Relaxed crystal structures

K2Nb3F9 (C2/m), relaxed in r2SCAN:
{"group": "C2/m", "cell": {"a": 8.617, "b": 14.5, "c": 7.97, "beta": 114.56}, "sites": [["K", "8j", 0.1079, 0.1628, 0.3107], ["Nb", "4i", 0.3707, 0, 0.1517], ["Nb", "8j", 0.1496, 0.4055, 0.1568], ["F", "4g", 0, 0.2945, 0], ["F", "4i", 0.1729, 0, 0.667], ["F", "4i", 0.223, 0, 0.2987], ["F", "8j", -0.0188, 0.3951, 0.6741], ["F", "8j", 0.1979, 0.1032, 0.9923], ["F", "8j", 0.1908, 0.1948, 0.6683]]}

K2Nb3F9 (P-1), relaxed in r2SCAN:
{"group": "P-1", "cell": {"a": 8.537, "b": 8.53, "c": 8.063, "alpha": 98.46, "beta": 102.99, "gamma": 122.05}, "sites": [["K", "2i", 0.9808, 0.2734, 0.3467], ["K", "2i", 0.2828, 0.9251, 0.2926], ["Nb", "2i", 0.3487, 0.3346, 0.1269], ["Nb", "2i", 0.7358, 0.5324, 0.1467], ["Nb", "2i", 0.5667, 0.7292, 0.1762], ["F", "2i", 0.6844, 0.2888, -0.0298], ["F", "2i", 0.1727, 0.2174, 0.6527], ["F", "2i", 0.1904, 0.1631, 0.2627], ["F", "2i", 0.5994, 0.4325, 0.6803], ["F", "2i", 0.4093, 0.6488, 0.7096], ["F", "2i", 0.083, 0.2919, 0.982], ["F", "2i", 0.2708, 0.0746, 0.9507], ["F", "2i", 1.0061, 0.4173, 0.6837], ["F", "2i", 0.3664, 0.022, 0.6425]]}

Rb2Nb3F9 (C2/m), relaxed in r2SCAN:
{"group": "C2/m", "cell": {"a": 8.916, "b": 15.006, "c": 8.181, "beta": 115.56}, "sites": [["Rb", "8j", 0.1122, 0.1614, 0.3077], ["Nb", "4i", 0.3795, 0, 0.151], ["Nb", "8j", 0.1481, 0.4085, 0.1534], ["F", "4g", 0, 0.3013, 0], ["F", "4i", 0.177, 0, 0.6731], ["F", "4i", 0.2414, 0, 0.2972], ["F", "8j", 0.0264, 0.3986, 0.3219], ["F", "8j", 0.1946, 0.1889, 0.6772], ["F", "8j", 0.2088, 0.0996, 0.9952]]}
